Monoclinic TaNbPt2Au8 from first principles

TaNbPt2Au8 was derived from NbPtPd4 (Cmmm; itself a constructed crystal) by replacing 50% of the Nb by Ta in an ordered pattern, then replacing Pd by Au.

Method
We optimised the atoms and lattice with plane-wave r2SCAN, keeping the symmetry. For comparison we relaxed it with the hybrid HSE06, PBEsol and the machine-learned potential PET-OMat-S.

Computing times, on virtual CPUs of a shared AMD EPYC server
Method | k-points | One run
r2SCAN | 6×6×6 | 2.4 min on 2 CPUs
PBEsol | 6×6×6 | 95 s on 1 CPU
r2SCAN+SOC | 6×6×6 | 3 min on 4 CPUs
HISS | 6×6×6 | 2.2 min on 12 CPUs
HSE06 | 6×6×6 | 2.1 min on 12 CPUs
PET-OMat-S | n/a | under 1 s on 1 CPU
One run is the wall time to compute the 12-atom cell from scratch, at fixed geometry with those k-points, plus any analysis of its bands, orbitals and charges, which differs between methods.

HSE06 tends to make a metal's bands too wide and its moments too large, so a GGA is often nearer to measurement. The density of states is a broadened average over interpolated bands, and can be 20% or more from the value at the Fermi level itself.

Structure
data_TaNbPt2Au8
_symmetry_space_group_name_H-M 'C2/m'
_symmetry_Int_Tables_number 12
_cell_length_a 8.149
_cell_length_b 7.876
_cell_length_c 6.702
_cell_angle_alpha 90
_cell_angle_beta 107.73
_cell_angle_gamma 90
loop_
_atom_site_label
_atom_site_fract_x
_atom_site_fract_y
_atom_site_fract_z
Ta1 0 0 0
Nb1 0 0.5 0
Au1 0.1698 0 0.6775
Au2 0.3315 0 0.3239
Au3 0.081 0.2484 0.3238
Pt1 0.25 0.25 0

Stability
At 0 K, r2SCAN finds a vibration that is very soft or unstable, though PBEsol finds no imaginary vibration at the zone centre.

Properties
Property | r2SCAN | HSE06 | PBEsol | PET-OMat-S
Formation energy (eV/atom) | −0.076 | −0.076 | −0.096 | −0.087
Volume per atom (Å³) | 17.07 | 17.00 | 16.66 | 17.45
Bulk modulus (GPa) | n/a | n/a | 201 | 163
Density of states within 0.4 eV of E_F (states/eV per atom) | 0.64 | 0.50 | 0.69 | n/a
Highest phonon at Γ (cm⁻¹) | 191 | n/a | 196 | 178

It has no band gap in r2SCAN. It has none in HISS or HSE06 either.